Relaxed point defects in Ba3Sr6Mg6Cu6P8As4 (C2/m)

Each is one defect in a periodic cell, named by the atoms that it adds and removes. Nearby atoms may have rearranged, and its site needn't be the most stable one. Unless it was free, the lattice is the bulk crystal's, which may come from another functional.

Sr in place of one Cu atom (As12Ba9Cu17Mg18P24Sr19, charge +1), relaxed in r2SCAN:
99
Lattice="-11.0586 -6.3884 -0.0041 -11.0586 6.3884 -0.0041 -0.0059 0 -16.1993" pbc="T T T"
Mg -9.82 -4.292 -15.281
Mg -13.504 -2.086 -15.282
Mg -6.129 -2.091 -15.258
Mg -17.247 0.006 -15.264
Mg -9.875 0.001 -15.294
Mg -2.496 0.009 -15.284
Mg -13.506 2.099 -15.261
Mg -6.125 2.099 -15.286
Mg -9.822 4.309 -15.287
As -12.307 -4.232 -14.459
As -15.991 -2.146 -14.454
As -8.622 -2.147 -14.453
P -19.645 0.006 -14.495
P -12.269 0.003 -14.496
P -4.891 0.005 -14.495
As -8.624 2.162 -14.484
As -12.308 4.246 -14.452
As -15.995 2.155 -14.411
Sr -11.024 2.11 -12.456
Sr -7.419 -4.283 -12.43
Sr -11.067 -2.112 -12.437
Sr -3.682 -2.072 -12.44
Ba -22.09 -0.007 -12.414
Ba -14.707 -0.027 -12.411
Ba -7.366 0.052 -12.443
Sr -3.695 2.11 -12.431
Sr -7.394 4.246 -12.448
Cu -12.291 -4.239 -10.275
P -9.813 -4.223 -10.256
Cu -15.989 -2.22 -10.29
P -13.469 -2.201 -10.291
Cu -8.654 -2.128 -10.282
P -6.23 -1.99 -10.339
P -17.341 -0.208 -10.314
Cu -19.666 -0.067 -10.261
Cu -12.181 -0.037 -10.279
P -9.849 -0.025 -10.254
Cu -4.881 0.04 -10.263
P -2.489 -0.003 -10.255
P -13.238 2.133 -10.315
Cu -8.61 2.161 -10.265
Cu -12.247 4.241 -10.27
P -6.104 2.148 -10.248
P -9.8 4.214 -10.249
Sr -15.939 2.119 -9.521
Sr -11.053 -2.129 -8.122
Ba -7.379 0.01 -8.105
Sr -11.02 2.128 -8.119
Sr -3.697 2.133 -8.125
Sr -7.381 4.219 -8.12
Ba -11.052 6.375 -8.106
Sr -7.683 -4.264 -7.972
Ba -14.575 -0.294 -7.991
Sr -3.528 -1.856 -7.946
P -15.998 2.155 -6.269
Cu -17.255 0.002 -6.056
Cu -6.124 -2.192 -6.011
Cu -13.502 2.167 -6.034
P -12.316 -4.215 -5.942
Cu -9.898 -4.199 -5.886
P -16.019 -2.192 -5.935
Cu -13.482 -2.218 -5.874
P -8.654 -2.162 -5.927
P -19.634 -0.013 -5.921
P -12.227 0.006 -5.921
Cu -9.87 0.011 -5.946
P -4.882 0.027 -5.929
Cu -2.49 0.102 -5.896
P -8.632 2.175 -5.95
Cu -6.143 2.163 -5.931
P -12.303 4.217 -5.92
Cu -9.816 4.219 -5.929
Sr -18.428 -2.107 -3.797
Sr -11.052 -2.085 -3.761
Sr -3.67 -2.089 -3.786
Ba -14.8 0.038 -3.836
Ba -7.4 0.006 -3.814
Ba -0.028 0.001 -3.79
Sr -18.439 2.108 -3.796
Sr -11.054 2.115 -3.793
Sr -3.701 2.124 -3.756
As -9.813 -4.229 -1.791
As -6.123 -2.158 -1.791
As -13.513 -2.129 -1.801
As -13.514 2.161 -1.787
As -6.132 2.156 -1.784
As -9.818 4.243 -1.787
P -17.231 0.016 -1.747
P -9.859 0.004 -1.747
P -2.49 0.007 -1.748
Mg -12.311 -4.282 -0.968
Mg -16 -2.079 -0.961
Mg -8.616 -2.086 -0.958
Mg -19.625 0.005 -0.954
Mg -12.258 0.014 -0.956
Mg -4.884 0.001 -0.951
Mg -8.623 2.097 -0.971
Mg -12.309 4.302 -0.958
Mg -15.995 2.095 -0.942

Mg in place of one P atom (As12Ba9Cu18Mg19P23Sr18, charge +1, atomic moments summing to 0.7 μB), loosely relaxed in r2SCAN:
99
Lattice="-11.0586 -6.3884 -0.0041 -11.0586 6.3884 -0.0041 -0.0059 0 -16.1993" pbc="T T T"
Mg -9.82 -4.296 -15.291
Mg -13.504 -2.097 -15.29
Mg -6.13 -2.089 -15.286
Mg -17.246 -0.002 -15.264
Mg -9.875 -0.002 -15.298
Mg -2.499 -0.001 -15.293
Mg -13.505 2.095 -15.29
Mg -6.129 2.086 -15.286
Mg -9.82 4.293 -15.29
As -12.308 -4.235 -14.451
As -8.629 -2.141 -14.456
P -19.65 -0.002 -14.496
P -12.265 -0.001 -14.492
P -4.894 -0.002 -14.489
As -8.628 2.138 -14.456
As -12.307 4.232 -14.45
As -15.99 -2.16 -14.449
As -15.991 2.157 -14.448
Sr -7.404 -4.214 -12.496
Sr -3.693 -2.083 -12.46
Sr -3.695 2.086 -12.457
Sr -7.4 4.209 -12.497
Sr -11.065 -2.109 -12.434
Ba -14.676 -0.009 -12.443
Ba -7.345 -0.003 -12.395
Sr -11.064 2.104 -12.439
Ba -11.057 6.385 -12.447
Cu -12.34 -4.244 -10.258
Cu -15.839 -2.374 -10.257
P -13.446 -2.174 -10.251
Cu -8.631 -2.161 -10.256
Cu -19.909 -0.002 -10.253
P -9.857 -0.004 -10.252
P -13.445 2.165 -10.252
Cu -8.631 2.157 -10.258
Cu -15.827 2.377 -10.258
Cu -12.338 4.239 -10.258
P -9.788 -4.22 -10.247
P -6.106 -2.143 -10.246
Mg -17.231 -0.005 -10.211
Cu -12.22 0 -10.249
Cu -4.858 0.001 -10.246
P -2.477 -0.005 -10.25
P -6.109 2.133 -10.25
P -9.789 4.212 -10.247
Sr -11.061 -2.13 -8.069
Ba -7.369 0.001 -8.086
Sr -11.056 2.128 -8.064
Sr -7.402 -4.167 -7.995
Sr -3.684 -2.11 -8.041
Ba -14.685 -0.003 -8.033
Ba -0.022 -0.001 -8.032
Sr -3.684 2.114 -8.046
Sr -7.399 4.166 -7.994
Cu -17.265 0.002 -6.009
P -12.324 -4.21 -5.943
Cu -9.836 -4.217 -5.92
P -16.008 -2.179 -5.943
Cu -13.513 -2.179 -5.924
P -8.65 -2.155 -5.941
Cu -6.114 -2.145 -5.917
P -19.64 0.003 -5.925
P -12.249 0.003 -5.935
Cu -9.882 0 -5.945
P -4.883 0.002 -5.933
Cu -2.514 0.003 -5.932
Cu -6.112 2.146 -5.917
P -16.007 2.184 -5.945
Cu -13.51 2.18 -5.926
P -8.649 2.16 -5.942
P -12.325 4.216 -5.941
Cu -9.836 4.219 -5.918
Sr -18.421 -2.101 -3.802
Sr -11.057 -2.107 -3.791
Sr -3.683 -2.112 -3.783
Ba -14.798 0.003 -3.824
Ba -7.407 0.004 -3.814
Ba -0.034 0.002 -3.809
Sr -18.421 2.099 -3.803
Sr -11.056 2.105 -3.791
Sr -3.684 2.11 -3.782
As -9.816 -4.237 -1.787
As -6.131 -2.153 -1.782
As -13.506 -2.149 -1.786
As -13.507 2.149 -1.786
As -6.132 2.152 -1.782
As -9.816 4.236 -1.787
P -17.232 -0.001 -1.733
P -9.862 -0.001 -1.745
P -2.485 -0.001 -1.738
Mg -12.306 -4.295 -0.965
Mg -15.996 -2.09 -0.959
Mg -8.622 -2.092 -0.968
Mg -19.625 -0.001 -0.958
Mg -12.258 0 -0.964
Mg -4.882 -0.001 -0.959
Mg -15.997 2.088 -0.96
Mg -8.622 2.09 -0.969
Mg -12.306 4.293 -0.965

Mg in place of one P atom (As12Ba9Cu18Mg19P23Sr18, charge +3), loosely relaxed in r2SCAN:
99
Lattice="-11.0586 -6.3884 -0.0041 -11.0586 6.3884 -0.0041 -0.0059 0 -16.1993" pbc="T T T"
Mg -14.906 -0.004 -16.027
Mg -9.786 -4.356 -15.304
Mg -9.79 4.348 -15.308
Mg -13.444 -2.268 -15.186
Mg -6.182 -2.067 -15.244
Mg -17.738 0.003 -15.166
Mg -9.93 -0.004 -15.238
Mg -2.536 0 -15.243
Mg -6.182 2.069 -15.244
Mg -13.44 2.264 -15.187
As -16.067 -2.056 -14.488
P -12.423 -0.002 -14.517
As -16.066 2.056 -14.489
As -12.246 -4.325 -14.394
As -8.66 -2.195 -14.404
P -4.922 0 -14.447
As -8.661 2.189 -14.408
As -12.246 4.324 -14.395
Ba -7.391 -0.006 -12.358
Sr -11.09 -2.134 -12.339
Sr -3.709 -2.083 -12.343
Ba -22.095 -0.009 -12.273
Ba -14.787 -0.001 -12.298
Sr -11.092 2.133 -12.34
Sr -3.712 2.084 -12.344
Sr -7.371 -4.181 -12.224
Sr -7.374 4.178 -12.226
Cu -12.338 -4.218 -10.224
P -9.82 -4.215 -10.221
Cu -15.987 -2.192 -10.215
P -13.518 -2.178 -10.238
P -6.126 -2.156 -10.227
Cu -8.672 -2.139 -10.207
Cu -19.624 -0.003 -10.224
P -17.274 -0.005 -10.241
Cu -12.275 -0.004 -10.224
P -9.906 -0.005 -10.24
Cu -4.897 -0.002 -10.217
P -2.516 -0.004 -10.243
Cu -8.671 2.132 -10.209
P -6.126 2.148 -10.229
Cu -15.982 2.19 -10.216
P -13.517 2.17 -10.239
Cu -12.337 4.212 -10.222
P -9.821 4.204 -10.218
Sr -7.409 -4.25 -8.061
Sr -11.111 -2.131 -8.073
Sr -3.718 -2.126 -8.066
Ba -14.786 -0.001 -8.075
Ba -7.413 0.001 -8.076
Ba -0.035 -0.002 -8.06
Sr -11.109 2.128 -8.073
Sr -3.72 2.125 -8.066
Sr -7.413 4.247 -8.061
P -8.693 -2.168 -5.96
Cu -17.302 0 -5.951
Cu -9.943 -0.001 -5.955
P -8.693 2.172 -5.961
P -12.375 -4.208 -5.932
Cu -9.872 -4.217 -5.942
P -16.05 -2.17 -5.931
Cu -13.561 -2.168 -5.933
Cu -6.164 -2.156 -5.942
P -19.669 0.003 -5.925
P -12.312 0.002 -5.917
P -4.926 0.002 -5.941
Cu -2.561 0.001 -5.949
P -16.05 2.175 -5.934
Cu -13.558 2.168 -5.935
Cu -6.165 2.158 -5.944
P -12.375 4.212 -5.932
Cu -9.877 4.216 -5.941
Sr -7.417 -4.237 -3.868
Ba -7.475 0.008 -3.863
Ba -0.105 0.002 -3.855
Sr -7.419 4.231 -3.87
Sr -11.107 -2.104 -3.827
Sr -3.736 -2.094 -3.81
Ba -14.831 0.003 -3.84
Sr -11.105 2.1 -3.827
Sr -3.739 2.092 -3.81
As -9.861 -4.225 -1.785
As -6.219 -2.079 -1.786
As -6.217 2.08 -1.787
As -9.862 4.222 -1.789
As -13.619 -2.1 -1.659
P -9.886 -0.002 -1.72
P -2.524 0.001 -1.71
As -13.614 2.1 -1.659
P -17.224 0.001 -1.615
Mg -19.7 -0.003 -1.172
Mg -16.167 -2.244 -0.989
Mg -12.201 -0.002 -0.957
Mg -16.162 2.246 -0.99
Mg -12.339 -4.317 -0.94
Mg -8.674 -2.082 -0.934
Mg -4.908 0.001 -0.926
Mg -8.673 2.078 -0.938
Mg -12.341 4.317 -0.94

Mg in place of one P atom (As12Ba9Cu18Mg19P23Sr18, charge -1), loosely relaxed in r2SCAN:
99
Lattice="-11.0586 -6.3884 -0.0041 -11.0586 6.3884 -0.0041 -0.0059 0 -16.1993" pbc="T T T"
Mg -9.818 -4.296 -15.291
Mg -13.51 -2.089 -15.279
Mg -6.127 -2.091 -15.281
Mg -17.246 -0.001 -15.256
Mg -9.88 0 -15.29
Mg -2.502 0 -15.282
Mg -13.512 2.088 -15.279
Mg -6.126 2.091 -15.28
Mg -9.816 4.295 -15.289
As -12.309 -4.233 -14.459
As -15.987 -2.157 -14.463
As -8.628 -2.141 -14.46
P -19.653 -0.001 -14.531
P -12.273 0 -14.493
P -4.895 0 -14.489
As -8.626 2.142 -14.461
As -15.99 2.156 -14.46
As -12.308 4.232 -14.462
Sr -7.391 -4.235 -12.462
Sr -7.384 4.232 -12.457
Sr -11.076 -2.109 -12.425
Sr -3.694 -2.104 -12.42
Ba -22.081 -0.003 -12.447
Ba -14.751 -0.009 -12.363
Ba -7.342 0.002 -12.392
Sr -11.076 2.108 -12.433
Sr -3.699 2.113 -12.414
Cu -12.295 -4.247 -10.262
Cu -15.93 -2.299 -10.263
P -13.424 -2.209 -10.266
Cu -8.614 -2.151 -10.261
P -6.088 -2.106 -10.253
Cu -19.899 0.002 -10.267
Cu -12.222 0.003 -10.258
P -9.866 0 -10.26
Cu -4.868 0.005 -10.254
P -2.466 -0.005 -10.26
P -6.086 2.099 -10.261
P -13.429 2.207 -10.269
Cu -8.615 2.15 -10.263
Cu -15.911 2.322 -10.264
Cu -12.291 4.243 -10.26
P -9.78 4.209 -10.253
P -9.776 -4.213 -10.25
Mg -17.244 -0.002 -10.166
Sr -14.747 -4.247 -8.102
Sr -11.074 -2.13 -8.084
Sr -3.686 -2.126 -8.089
Ba -22.108 0 -8.068
Ba -14.718 -0.001 -8.125
Ba -7.362 0.004 -8.099
Sr -11.069 2.132 -8.079
Sr -7.389 -4.174 -8.029
Sr -7.385 4.178 -8.034
Cu -17.267 0.003 -6.092
Cu -9.889 0.002 -5.951
Cu -2.505 0.007 -5.956
P -12.326 -4.214 -5.936
Cu -9.833 -4.23 -5.928
P -16.001 -2.183 -5.933
Cu -13.52 -2.173 -5.944
P -8.65 -2.16 -5.942
Cu -6.107 -2.147 -5.932
P -19.653 0.009 -5.872
P -12.258 0.001 -5.937
P -4.876 0.004 -5.936
P -16.001 2.189 -5.932
Cu -13.516 2.174 -5.945
P -8.648 2.165 -5.945
Cu -6.104 2.15 -5.931
P -12.327 4.222 -5.935
Cu -9.836 4.229 -5.924
Ba -14.808 0.002 -3.855
Sr -18.412 -2.081 -3.833
Sr -11.061 -2.112 -3.81
Sr -3.679 -2.114 -3.799
Ba -7.404 0.004 -3.831
Ba -0.042 0.002 -3.807
Sr -18.412 2.082 -3.832
Sr -11.063 2.107 -3.809
Sr -3.68 2.113 -3.798
As -9.818 -4.232 -1.791
As -13.505 -2.147 -1.79
As -6.132 -2.15 -1.785
P -9.861 -0.001 -1.75
As -13.506 2.145 -1.79
As -6.133 2.151 -1.786
As -9.816 4.23 -1.793
P -17.228 -0.001 -1.734
P -2.49 -0.002 -1.733
Mg -12.309 -4.291 -0.963
Mg -15.995 -2.092 -0.959
Mg -8.621 -2.091 -0.969
Mg -19.625 0 -0.965
Mg -12.257 -0.001 -0.963
Mg -4.885 0 -0.953
Mg -15.996 2.09 -0.96
Mg -8.62 2.089 -0.969
Mg -12.308 4.289 -0.963

Mg in place of one P atom (As12Ba9Cu18Mg19P23Sr18, charge +2, atomic moments summing to 0.4 μB), loosely relaxed in r2SCAN:
99
Lattice="-11.0586 -6.3884 -0.0041 -11.0586 6.3884 -0.0041 -0.0059 0 -16.1993" pbc="T T T"
Mg -9.82 -4.296 -15.281
Mg -13.508 -2.098 -15.288
Mg -6.129 -2.087 -15.285
Mg -17.246 0.002 -15.26
Mg -9.877 -0.002 -15.301
Mg -2.498 0.001 -15.298
Mg -13.507 2.099 -15.291
Mg -6.129 2.086 -15.282
Mg -9.819 4.296 -15.281
As -12.31 -4.233 -14.453
As -8.63 -2.136 -14.456
P -19.636 -0.001 -14.458
P -12.267 0.001 -14.49
P -4.893 0 -14.49
As -8.63 2.134 -14.457
As -12.308 4.233 -14.454
As -16.001 -2.15 -14.418
As -15.997 2.153 -14.426
Sr -7.424 -4.169 -12.503
Sr -3.69 -2.074 -12.482
Ba -14.638 -0.003 -12.467
Ba -0.012 -0.003 -12.457
Sr -11.06 2.11 -12.453
Sr -3.695 2.082 -12.468
Sr -7.437 4.161 -12.511
Sr -11.062 -2.115 -12.447
Ba -7.343 0 -12.411
Cu -12.347 -4.249 -10.259
P -13.444 -2.173 -10.252
Cu -8.64 -2.152 -10.259
Cu -19.911 -0.002 -10.252
Cu -12.22 -0.001 -10.253
P -9.86 -0.003 -10.252
Cu -8.639 2.148 -10.258
P -6.107 2.141 -10.254
P -13.443 2.161 -10.252
Cu -15.818 2.375 -10.272
Cu -12.347 4.241 -10.26
P -9.784 4.213 -10.252
P -9.785 -4.221 -10.242
Cu -15.828 -2.372 -10.235
P -6.104 -2.151 -10.247
Mg -17.198 -0.004 -10.219
Cu -4.857 0.001 -10.247
P -2.48 -0.007 -10.25
Sr -11.061 -2.13 -8.066
Ba -7.364 -0.001 -8.083
Sr -11.057 2.127 -8.062
Sr -7.428 -4.124 -7.995
Sr -3.683 -2.109 -8.037
Ba -14.645 -0.012 -8.02
Ba -0.041 -0.002 -8.028
Sr -3.679 2.102 -8.028
Sr -7.41 4.12 -8
P -16.016 -2.171 -5.97
P -19.624 -0.001 -5.993
Cu -17.264 -0.002 -6.03
P -16.019 2.169 -5.989
P -12.323 -4.21 -5.938
Cu -9.839 -4.211 -5.929
Cu -13.511 -2.184 -5.918
P -8.65 -2.152 -5.938
Cu -6.115 -2.146 -5.915
P -12.247 0.003 -5.933
Cu -9.88 -0.001 -5.94
P -4.883 0 -5.927
Cu -2.515 -0.003 -5.919
Cu -6.113 2.144 -5.912
Cu -13.51 2.182 -5.925
P -8.649 2.155 -5.939
P -12.324 4.212 -5.937
Cu -9.835 4.212 -5.93
Sr -18.423 -2.108 -3.793
Sr -11.059 -2.108 -3.778
Sr -3.682 -2.11 -3.774
Ba -14.797 0.003 -3.817
Ba -7.404 0.005 -3.799
Ba -0.02 0.001 -3.807
Sr -18.426 2.104 -3.792
Sr -11.056 2.108 -3.78
Sr -3.684 2.108 -3.771
As -9.812 -4.24 -1.78
As -6.13 -2.156 -1.78
As -13.512 -2.147 -1.782
As -13.511 2.149 -1.785
As -6.129 2.156 -1.776
As -9.812 4.24 -1.778
P -17.233 0 -1.729
P -9.863 0.001 -1.741
P -2.482 0 -1.743
Mg -12.306 -4.294 -0.967
Mg -16.001 -2.086 -0.953
Mg -8.621 -2.092 -0.967
Mg -19.622 0 -0.95
Mg -12.261 0.001 -0.965
Mg -4.88 -0.001 -0.959
Mg -15.999 2.087 -0.955
Mg -8.621 2.091 -0.968
Mg -12.305 4.294 -0.967

Mg in place of one As atom (As11Ba9Cu18Mg19P24Sr18, charge +1, atomic moments summing to 0.5 μB), loosely relaxed in r2SCAN:
99
Lattice="-11.0586 -6.3884 -0.0041 -11.0586 6.3884 -0.0041 -0.0059 0 -16.1993" pbc="T T T"
Mg -13.314 2.067 -15.393
Mg -9.804 -4.313 -15.277
Mg -13.493 -2.117 -15.284
Mg -6.191 -1.829 -15.344
Mg -17.288 -0.189 -15.341
Mg -9.856 -0.008 -15.277
Mg -2.488 0.016 -15.277
Mg -6.142 2.105 -15.27
Mg -9.824 4.276 -15.269
P -19.637 -0.005 -14.481
P -12.269 -0.023 -14.487
P -4.862 0.073 -14.467
As -12.281 -4.241 -14.437
As -15.963 -2.187 -14.444
As -8.589 -2.188 -14.432
As -8.626 2.14 -14.43
As -12.353 4.228 -14.429
Mg -16.102 2.213 -14.279
Sr -18.427 -2.113 -12.403
Sr -11.072 -2.118 -12.378
Ba -22.097 -0.007 -12.369
Ba -7.333 -0.008 -12.362
Sr -11.068 2.107 -12.393
Sr -3.691 2.127 -12.393
Sr -3.664 -1.973 -12.256
Ba -14.704 -0.078 -12.333
Sr -7.507 -4.294 -12.221
Cu -15.991 2.171 -10.335
P -13.482 2.174 -10.266
Cu -8.608 2.164 -10.255
Cu -12.31 -4.225 -10.231
P -9.832 -4.212 -10.215
Cu -16.006 -2.174 -10.239
P -13.482 -2.176 -10.231
P -6.125 -2.166 -10.197
Cu -8.647 -2.137 -10.216
Cu -19.622 -0.058 -10.212
P -17.248 -0.018 -10.23
Cu -12.228 0.012 -10.235
P -9.867 0.001 -10.25
Cu -4.881 0.046 -10.199
P -2.49 0.028 -10.22
P -6.115 2.169 -10.24
Cu -12.266 4.205 -10.238
P -9.8 4.206 -10.239
Sr -14.747 -4.247 -8.081
Sr -11.072 -2.132 -8.081
Ba -14.757 0.015 -8.103
Ba -7.381 0.007 -8.085
Sr -18.424 2.128 -8.092
Sr -11.056 2.127 -8.092
Sr -14.755 4.245 -8.096
Sr -7.375 4.242 -8.083
Ba -11.064 6.381 -8.082
P -12.325 -4.217 -5.961
Cu -9.819 -4.229 -5.952
P -16.012 -2.176 -5.966
Cu -13.513 -2.168 -5.952
P -8.637 -2.178 -5.956
P -19.627 -0.004 -5.959
Cu -17.259 -0.012 -5.962
P -12.256 -0.002 -5.96
Cu -9.885 -0.013 -5.96
P -4.883 -0.002 -5.955
Cu -2.514 -0.008 -5.962
Cu -13.506 2.159 -5.95
P -8.64 2.17 -5.953
P -12.327 4.209 -5.962
Cu -6.14 -2.169 -5.946
P -16.011 2.172 -5.945
Cu -6.135 2.16 -5.947
Cu -9.826 4.216 -5.947
Ba -14.774 -0.022 -3.857
Sr -18.426 -2.123 -3.827
Sr -11.048 -2.129 -3.833
Sr -3.675 -2.106 -3.834
Ba -7.397 0.001 -3.842
Ba -0.028 0.001 -3.848
Sr -18.428 2.101 -3.836
Sr -11.04 2.099 -3.831
Sr -3.679 2.102 -3.83
As -9.805 -4.249 -1.793
As -13.488 -2.174 -1.802
As -6.108 -2.142 -1.773
P -17.228 -0.03 -1.757
P -2.466 0.006 -1.751
As -13.479 2.137 -1.814
As -6.136 2.151 -1.789
As -9.821 4.228 -1.777
P -9.844 -0.017 -1.738
Mg -12.284 -4.304 -0.965
Mg -15.957 -2.126 -0.986
Mg -8.625 -2.117 -0.976
Mg -12.235 -0.054 -0.992
Mg -19.637 -0.006 -0.976
Mg -4.837 0.05 -0.98
Mg -15.979 2.063 -1.042
Mg -8.621 2.083 -0.954
Mg -12.308 4.319 -0.984

Mg in place of one As atom (As11Ba9Cu18Mg19P24Sr18, charge +3), relaxed in r2SCAN:
99
Lattice="-11.0586 -6.3884 -0.0041 -11.0586 6.3884 -0.0041 -0.0059 0 -16.1993" pbc="T T T"
Mg -7.262 -0.175 -16.012
Mg -17.207 0.038 -15.307
Mg -13.549 2.074 -15.304
Mg -9.811 -4.368 -15.248
Mg -13.476 -2.128 -15.243
Mg -10.001 -0.058 -15.197
Mg -2.464 -0.039 -15.244
Mg -5.984 2.203 -15.181
Mg -9.786 4.241 -15.244
Mg -5.837 -2.59 -15.138
As -8.486 -2.194 -14.481
P -4.954 -0.134 -14.546
P -19.578 -0.025 -14.456
As -8.537 2.02 -14.467
As -12.292 -4.273 -14.411
As -15.942 -2.067 -14.394
P -12.337 -0.002 -14.443
As -12.329 4.176 -14.412
Sr -18.408 -2.133 -12.36
Sr -11.057 2.078 -12.356
Ba -11.016 6.346 -12.352
Sr -14.721 -4.266 -12.343
Sr -11.074 -2.146 -12.347
Ba -7.313 -0.06 -12.301
Ba -14.73 0.021 -12.318
Sr -3.613 -2.065 -12.231
Sr -18.509 2.057 -12.249
P -13.476 -2.182 -10.261
P -6.088 -2.217 -10.253
Cu -12.289 -4.243 -10.244
P -9.8 -4.245 -10.238
Cu -15.975 -2.188 -10.248
Cu -8.623 -2.189 -10.224
Cu -19.599 -0.072 -10.21
P -17.225 -0.029 -10.247
Cu -12.222 -0.029 -10.23
P -9.851 -0.037 -10.248
Cu -4.842 0.015 -10.205
P -2.47 -0.008 -10.233
Cu -15.974 2.143 -10.249
Cu -8.598 2.126 -10.247
P -6.093 2.143 -10.242
P -13.464 2.152 -10.236
Cu -12.239 4.179 -10.216
P -9.773 4.175 -10.241
Sr -11.05 -2.166 -8.079
Ba -14.731 -0.033 -8.075
Ba -7.354 -0.037 -8.079
Sr -18.417 2.092 -8.071
Sr -11.029 2.089 -8.079
Sr -3.667 2.113 -8.073
Sr -14.721 4.224 -8.069
Sr -7.35 4.205 -8.077
Ba -11.04 6.351 -8.082
P -12.304 -4.256 -5.956
P -19.601 -0.047 -5.957
Cu -17.236 -0.048 -5.956
Cu -2.493 -0.031 -5.955
P -12.297 4.169 -5.963
Cu -9.806 -4.26 -5.947
P -15.991 -2.218 -5.937
Cu -13.481 -2.211 -5.946
P -8.617 -2.21 -5.934
Cu -6.114 -2.208 -5.936
P -12.224 -0.042 -5.936
Cu -9.855 -0.048 -5.946
P -4.865 -0.039 -5.927
P -15.988 2.136 -5.931
Cu -13.477 2.124 -5.947
P -8.605 2.122 -5.923
Cu -6.101 2.115 -5.931
Cu -9.788 4.175 -5.945
Ba -14.738 -0.066 -3.866
Sr -18.434 2.049 -3.858
Sr -14.694 4.245 -3.858
Ba -11.065 6.327 -3.863
Sr -11.04 -2.179 -3.825
Ba -7.369 -0.058 -3.832
Sr -11.024 2.075 -3.841
Sr -3.644 2.062 -3.815
Sr -7.351 4.223 -3.828
As -9.828 -4.357 -1.789
As -13.477 -2.193 -1.761
As -13.465 2.109 -1.786
As -9.805 4.212 -1.77
P -17.212 -0.054 -1.736
P -2.397 -0.048 -1.745
As -6.121 2.024 -1.656
As -6.128 -2.171 -1.643
P -9.747 -0.078 -1.611
Mg -15.939 2 -1.125
Mg -8.683 -2.315 -0.983
Mg -4.688 -0.075 -0.982
Mg -8.657 2.139 -0.962
Mg -12.292 -4.335 -0.938
Mg -15.954 -2.122 -0.938
Mg -19.605 -0.06 -0.941
Mg -12.236 -0.047 -0.941
Mg -12.274 4.255 -0.944

Mg in place of one As atom (As11Ba9Cu18Mg19P24Sr18, charge -1), loosely relaxed in r2SCAN:
99
Lattice="-11.0586 -6.3884 -0.0041 -11.0586 6.3884 -0.0041 -0.0059 0 -16.1993" pbc="T T T"
Mg -13.441 2.09 -15.383
Mg -9.802 -4.311 -15.283
Mg -13.495 -2.109 -15.283
Mg -6.089 -1.943 -15.26
Mg -17.239 -0.12 -15.264
Mg -9.87 -0.011 -15.287
Mg -2.485 0.026 -15.273
Mg -6.142 2.096 -15.283
Mg -9.839 4.274 -15.276
As -15.962 -2.226 -14.472
As -8.602 -2.172 -14.462
P -19.669 -0.021 -14.512
P -12.282 0.009 -14.515
P -4.857 0.099 -14.495
As -12.346 4.227 -14.451
As -12.272 -4.231 -14.443
As -8.627 2.135 -14.445
Mg -16.117 2.156 -14.064
Sr -18.399 -2.066 -12.437
Sr -11.069 -2.109 -12.397
Ba -14.691 -0.103 -12.385
Ba -7.299 -0.055 -12.4
Ba -22.093 -0.011 -12.397
Sr -11.082 2.105 -12.417
Sr -3.701 2.121 -12.408
Sr -7.512 -4.292 -12.281
Sr -3.664 -1.958 -12.304
Cu -16.006 2.17 -10.554
Cu -16.022 -2.172 -10.252
P -9.864 -0.001 -10.27
P -13.472 2.166 -10.257
Cu -8.605 2.162 -10.291
P -6.122 2.164 -10.254
Cu -12.275 4.203 -10.259
P -9.801 4.203 -10.254
Cu -12.309 -4.227 -10.235
P -9.836 -4.215 -10.214
P -13.486 -2.187 -10.212
Cu -8.636 -2.141 -10.228
Cu -19.624 -0.052 -10.237
P -17.259 -0.033 -10.214
Cu -12.23 0.013 -10.248
Cu -4.891 0.032 -10.204
P -2.494 0.022 -10.222
P -6.134 -2.15 -10.141
Sr -14.757 -4.25 -8.094
Sr -11.076 -2.133 -8.095
Ba -14.785 0.044 -8.148
Ba -7.389 0.014 -8.093
Sr -18.396 2.126 -8.135
Sr -11.064 2.129 -8.112
Sr -14.78 4.211 -8.143
Sr -7.382 4.245 -8.097
Ba -11.067 6.377 -8.097
P -12.331 -4.215 -5.958
Cu -9.808 -4.23 -5.953
P -16.013 -2.17 -5.963
Cu -13.521 -2.157 -5.955
P -8.641 -2.175 -5.952
P -19.632 0.002 -5.955
Cu -17.265 -0.008 -5.963
P -12.266 -0.001 -5.963
Cu -9.895 -0.01 -5.959
Cu -2.525 -0.02 -5.963
P -8.648 2.173 -5.951
P -12.332 4.212 -5.958
Cu -6.146 -2.166 -5.947
P -4.889 -0.001 -5.949
P -16.017 2.174 -5.948
Cu -13.512 2.161 -5.95
Cu -6.14 2.165 -5.943
Cu -9.834 4.219 -5.946
Sr -18.431 -2.117 -3.818
Sr -11.051 -2.125 -3.824
Sr -3.693 -2.117 -3.812
Ba -14.794 0.001 -3.838
Ba -7.398 -0.008 -3.824
Ba -0.03 0.001 -3.832
Sr -18.407 2.102 -3.807
Sr -11.05 2.102 -3.823
Sr -3.683 2.105 -3.821
As -9.799 -4.244 -1.797
As -13.494 -2.161 -1.801
As -6.098 -2.154 -1.767
P -17.234 -0.033 -1.776
P -9.85 -0.018 -1.751
P -2.47 0.015 -1.75
As -13.501 2.145 -1.832
As -6.14 2.148 -1.804
As -9.827 4.226 -1.79
Mg -12.282 -4.292 -0.966
Mg -15.982 -2.113 -0.974
Mg -8.597 -2.108 -0.962
Mg -19.618 -0.016 -0.963
Mg -12.246 -0.019 -0.989
Mg -4.854 0.033 -0.962
Mg -8.626 2.083 -0.965
Mg -12.318 4.308 -0.985
Mg -16.002 2.044 -0.915
